Relaxed structures: R-3m Bi(0001) on P63/mmc Hf(0001)

7 cells of Bi(0001) on 13 of Hf(0001), with [5-4-10] along [7-5-20]; the film is strained by −4.1% and −4.1% in the plane and +6.3% along its normal. The learned potential PET-MAD placed the film on the substrate, for up to three pairs of terminations. DFT then relaxed up to 6 Å on each side of the interface, with the rest of the substrate held and the rest of the film rigid, and the same atoms of each slab alone.

The interface (Bi42Hf65), relaxed in r2SCAN+rVV10:
107
Lattice="-3.1827 11.0253 0 -7.9568 -8.269 0 0 0 36" pbc="T T F"
Hf -7.96 -4.594 6.552
Hf -4.778 -4.594 6.552
Hf -9.552 -1.838 6.552
Hf -6.369 -1.838 6.552
Hf -3.186 -1.838 6.552
Hf -7.96 0.919 6.552
Hf -4.778 0.919 6.552
Hf -1.595 0.919 6.552
Hf -9.552 3.675 6.552
Hf -6.369 3.675 6.552
Hf -3.186 3.675 6.552
Hf -4.778 6.431 6.552
Hf -3.186 9.188 6.552
Hf -7.957 -6.433 8.973
Hf -6.366 -3.676 8.973
Hf -7.957 -0.92 8.973
Hf -4.775 -0.92 8.973
Hf -1.592 -0.92 8.973
Hf -9.549 1.836 8.973
Hf -6.366 1.836 8.973
Hf -3.183 1.836 8.973
Hf -7.957 4.593 8.973
Hf -4.775 4.593 8.973
Hf -1.592 4.593 8.973
Hf -6.366 7.349 8.973
Hf -3.183 7.349 8.973
Hf -7.957 -4.594 11.535
Hf -4.774 -4.594 11.535
Hf -9.548 -1.837 11.535
Hf -6.365 -1.837 11.535
Hf -3.183 -1.838 11.535
Hf -7.957 0.919 11.535
Hf -4.774 0.919 11.535
Hf -1.591 0.919 11.535
Hf -9.548 3.675 11.535
Hf -6.365 3.675 11.535
Hf -3.183 3.675 11.535
Hf -4.774 6.431 11.535
Hf -3.183 9.188 11.535
Hf -6.406 -3.655 14.03
Hf -4.796 -0.889 13.993
Hf -1.541 -0.889 14.028
Hf -6.367 7.33 13.954
Hf -3.169 7.362 14.048
Hf -7.929 -6.411 14.131
Hf -7.99 -0.874 14.12
Hf -6.395 1.825 14.137
Hf -3.159 1.844 14.107
Hf -4.774 4.542 14.083
Hf -7.96 4.565 14.071
Hf -1.611 4.608 14.126
Hf -9.521 1.849 14.157
Hf -3.188 -1.848 16.279
Hf -4.769 -4.543 16.356
Hf -6.316 -1.819 16.416
Hf -4.811 6.453 16.368
Hf -7.93 -4.538 16.541
Hf -4.743 0.885 16.479
Hf -1.581 0.872 16.514
Hf -6.393 3.718 16.543
Hf -3.218 9.16 16.499
Hf -9.578 -1.817 16.56
Hf -9.526 3.704 16.597
Hf -3.201 3.676 16.575
Hf -7.938 0.922 16.673
Bi -7.521 -1.737 19.082
Bi -3.175 -1.422 19.116
Bi -9.977 1.753 19.108
Bi -5.72 2.083 19.072
Bi -1.325 2.5 19.098
Bi -8.144 5.604 19.102
Bi -3.93 6.103 19.096
Bi -1.652 5.078 20.782
Bi -3.43 1.045 20.905
Bi -6.947 -6.794 20.969
Bi -5.251 -2.854 20.996
Bi -7.766 0.72 21.027
Bi -5.933 4.508 20.99
Bi -4.076 8.631 21.021
Bi -5.466 -0.398 23.332
Bi -6.158 7.107 23.313
Bi -7.276 -4.32 23.381
Bi -9.785 -0.784 23.36
Bi -1.167 0.007 23.36
Bi -7.975 3.171 23.35
Bi -3.65 3.569 23.398
Bi -7.519 -1.825 25.111
Bi -3.199 -1.431 25.111
Bi -10.02 1.719 25.111
Bi -5.7 2.112 25.111
Bi -1.381 2.506 25.111
Bi -8.201 5.656 25.111
Bi -3.881 6.05 25.111
Bi -7.075 -6.809 27.795
Bi -5.256 -2.871 27.795
Bi -7.757 0.672 27.795
Bi -3.437 1.066 27.795
Bi -5.938 4.61 27.795
Bi -1.619 5.004 27.795
Bi -4.119 8.548 27.795
Bi -7.301 -4.315 29.491
Bi -9.801 -0.771 29.491
Bi -5.482 -0.377 29.491
Bi -1.162 0.017 29.491
Bi -7.982 3.167 29.491
Bi -3.663 3.561 29.491
Bi -6.164 7.105 29.491

The strained slab of R-3m Bi(0001) alone (Bi42), relaxed in r2SCAN+rVV10:
42
Lattice="-3.1827 11.0253 0 -7.9568 -8.269 0 0 0 24" pbc="T T F"
Bi -7.513 -1.811 6.777
Bi -3.194 -1.417 6.777
Bi -10.014 1.733 6.777
Bi -5.695 2.127 6.777
Bi -1.375 2.521 6.777
Bi -8.195 5.671 6.777
Bi -3.876 6.065 6.777
Bi -7.058 -6.798 8.476
Bi -5.239 -2.86 8.476
Bi -7.74 0.683 8.476
Bi -3.421 1.077 8.476
Bi -5.921 4.621 8.476
Bi -1.602 5.015 8.476
Bi -4.103 8.559 8.476
Bi -7.281 -4.31 11.154
Bi -9.781 -0.767 11.154
Bi -5.462 -0.373 11.154
Bi -1.143 0.021 11.154
Bi -7.963 3.171 11.154
Bi -3.643 3.565 11.154
Bi -6.144 7.109 11.154
Bi -7.508 -1.815 12.843
Bi -3.188 -1.421 12.843
Bi -10.008 1.729 12.843
Bi -5.689 2.122 12.843
Bi -1.369 2.516 12.843
Bi -8.19 5.666 12.843
Bi -3.87 6.06 12.843
Bi -7.063 -6.799 15.527
Bi -5.245 -2.861 15.527
Bi -7.745 0.682 15.527
Bi -3.426 1.076 15.527
Bi -5.927 4.62 15.527
Bi -1.607 5.014 15.527
Bi -4.108 8.558 15.527
Bi -7.289 -4.304 17.223
Bi -9.79 -0.761 17.223
Bi -5.47 -0.367 17.223
Bi -1.151 0.027 17.223
Bi -7.971 3.177 17.223
Bi -3.652 3.571 17.223
Bi -6.152 7.115 17.223
